Relaxed structures: Fm-3m Fe3Al(110) on Fd-3m CoAl2O4(110)

2 cells of Fe3Al(110) on 1 of CoAl2O4(110), with [001] along [1-10]; the film is strained by −0.9% and −0.9% in the plane and +0.9% along its normal. The learned potential PET-MAD placed the film on the substrate, for up to three pairs of terminations. DFT then relaxed up to 6 Å on each side of the interface, with the rest of the substrate held and the rest of the film rigid, and the same atoms of each slab alone.

The interface (40 Al, 14 Co, 36 Fe and 56 O atoms), relaxed in r2SCAN+rVV10:
146
Lattice="5.7049 0 0 0 8.0679 0 0 0 46.08" pbc="T T F"
O 2.859 3.457 7.028
O 2.854 6.868 7.507
Al 2.854 5.051 7.554
Co 2.853 2.072 8.331
O 1.371 0.87 8.778
O 4.334 0.868 8.78
O 1.527 5.236 8.782
O 4.176 5.238 8.785
Al 1.568 7.185 8.85
Co 5.703 4.154 8.915
Al 4.139 7.184 8.853
O 0.001 7.143 9.839
Al 0 1.057 9.979
O 2.852 6.906 10.13
Al 2.852 5.024 10.247
O 0 2.91 10.285
O 2.853 3.168 10.283
Co 2.852 0.091 11.631
O 1.244 1.122 11.564
O 4.46 1.121 11.563
Al 1.44 2.994 11.557
Al 4.265 2.995 11.557
O 1.56 4.929 11.591
O 4.144 4.93 11.592
Co 0 6.098 11.552
O 0 2.91 12.826
O 2.852 3.141 12.826
Al 0 1.008 12.989
Al 2.852 5.042 12.989
O 2.852 6.944 13.153
O 0 7.175 13.153
O 1.263 0.893 14.415
O 4.442 0.893 14.415
Co 2.852 2.017 14.415
Co 0 4.034 14.415
O 1.59 5.158 14.415
O 4.115 5.158 14.415
Al 1.426 7.059 14.415
Al 4.279 7.059 14.415
O 2.852 6.944 15.678
O 0 7.175 15.678
Al 0 1.008 15.841
Al 2.852 5.042 15.841
O 0 2.91 16.005
O 2.852 3.141 16.005
Co 2.852 0 17.268
O 1.263 1.124 17.268
O 4.442 1.124 17.268
Al 1.426 3.025 17.268
Al 4.279 3.025 17.268
O 1.59 4.927 17.268
O 4.115 4.927 17.268
Co 0 6.051 17.268
O 0 2.91 18.53
O 2.852 3.141 18.53
Al 0 1.008 18.694
Al 2.852 5.042 18.694
O 2.852 6.944 18.858
O 0 7.175 18.858
O 1.263 0.893 20.12
O 4.442 0.893 20.12
Co 2.852 2.017 20.12
Co 0 4.034 20.12
O 1.59 5.158 20.12
O 4.115 5.158 20.12
Al 1.426 7.059 20.12
Al 4.279 7.059 20.12
O 2.852 6.944 21.383
O 0 7.175 21.383
Al 0 1.008 21.546
Al 2.852 5.042 21.546
O 0 2.91 21.71
O 2.852 3.141 21.71
Co 2.852 0.115 22.872
O 1.577 4.917 22.925
O 4.128 4.917 22.925
O 1.237 1.149 23.002
O 4.468 1.149 23.002
Al 1.418 3.02 23.003
Al 4.287 3.021 23.003
Co 0 6.042 22.955
O 0 2.969 24.343
O 2.852 3.138 24.26
Al 2.853 5.018 24.275
O 2.852 6.934 24.372
Al 0 1.107 24.534
O 0 7.185 24.561
Al 1.496 7.114 25.585
Al 4.21 7.114 25.585
O 1.555 5.236 25.661
O 4.15 5.236 25.661
O 1.329 0.813 25.8
O 4.376 0.813 25.8
Co 2.853 1.967 25.98
Co 0 4.037 26.168
Al 2.853 5.08 26.913
O 2.853 7.024 26.952
O 2.853 3.37 27.325
Fe 1.473 0.205 28.236
Fe 4.232 0.206 28.236
Al 0 2.145 28.637
Fe 1.313 4.202 28.749
Fe 4.393 4.202 28.749
Al 0 6.27 28.694
Fe 2.853 2.148 28.825
Fe 2.853 6.248 28.947
Fe 0 0.209 30.531
Al 2.853 0.222 30.551
Fe 1.412 2.24 30.754
Fe 4.294 2.24 30.754
Fe 0 4.29 30.796
Al 2.853 4.271 30.773
Fe 1.408 6.286 30.797
Fe 4.297 6.286 30.797
Fe 1.439 0.493 32.682
Fe 4.266 0.493 32.682
Al 0 2.51 32.793
Fe 2.853 2.522 32.802
Fe 1.432 4.522 32.81
Fe 4.273 4.522 32.81
Al 0 6.545 32.798
Fe 2.853 6.536 32.783
Fe 0 0.726 34.825
Al 2.853 0.726 34.825
Fe 1.427 2.743 34.825
Fe 4.279 2.743 34.825
Fe 0 4.76 34.825
Al 2.853 4.76 34.825
Fe 1.427 6.777 34.825
Fe 4.279 6.777 34.825
Fe 1.427 0.726 36.879
Fe 4.279 0.726 36.879
Al 0 2.743 36.879
Fe 2.853 2.743 36.879
Fe 1.427 4.76 36.879
Fe 4.279 4.76 36.879
Al 0 6.777 36.879
Fe 2.853 6.777 36.879
Fe 0 0.726 38.933
Al 2.853 0.726 38.933
Fe 1.427 2.743 38.933
Fe 4.279 2.743 38.933
Fe 0 4.76 38.933
Al 2.853 4.76 38.933
Fe 1.427 6.777 38.933
Fe 4.279 6.777 38.933

The strained slab of Fm-3m Fe3Al(110) alone (12 Al and 36 Fe atoms), relaxed in r2SCAN+rVV10:
48
Lattice="5.7049 0 0 0 8.0679 0 0 0 24" pbc="T T F"
Al 5.698 1.931 6.785
Fe 1.499 3.948 6.797
Fe 4.191 3.948 6.797
Al 5.698 5.965 6.785
Fe 1.499 7.982 6.797
Fe 4.192 7.982 6.797
Fe 2.846 1.935 7.018
Fe 2.846 5.969 7.018
Fe 1.398 1.933 8.909
Fe 4.293 1.933 8.909
Fe 5.697 3.95 8.888
Al 2.845 3.95 8.946
Fe 1.398 5.967 8.909
Fe 4.293 5.967 8.909
Al 2.845 7.984 8.946
Fe 5.697 7.984 8.888
Fe 2.845 1.932 10.96
Al 5.697 1.931 10.963
Fe 1.409 3.948 10.968
Fe 4.28 3.948 10.969
Fe 2.845 5.966 10.96
Al 5.697 5.965 10.963
Fe 1.409 7.982 10.968
Fe 4.28 7.982 10.969
Fe 1.418 1.93 13.027
Fe 4.271 1.93 13.027
Al 2.845 3.947 13.027
Fe 5.697 3.947 13.027
Fe 1.418 5.964 13.027
Fe 4.271 5.964 13.027
Al 2.845 7.981 13.027
Fe 5.697 7.981 13.027
Fe 2.845 1.93 15.081
Al 5.697 1.93 15.081
Fe 1.418 3.947 15.081
Fe 4.271 3.947 15.081
Fe 2.845 5.964 15.081
Al 5.697 5.964 15.081
Fe 1.418 7.981 15.081
Fe 4.271 7.981 15.081
Fe 1.418 1.93 17.135
Fe 4.271 1.93 17.135
Al 2.845 3.947 17.135
Fe 5.697 3.947 17.135
Fe 1.418 5.964 17.135
Fe 4.271 5.964 17.135
Al 2.845 7.981 17.135
Fe 5.697 7.981 17.135
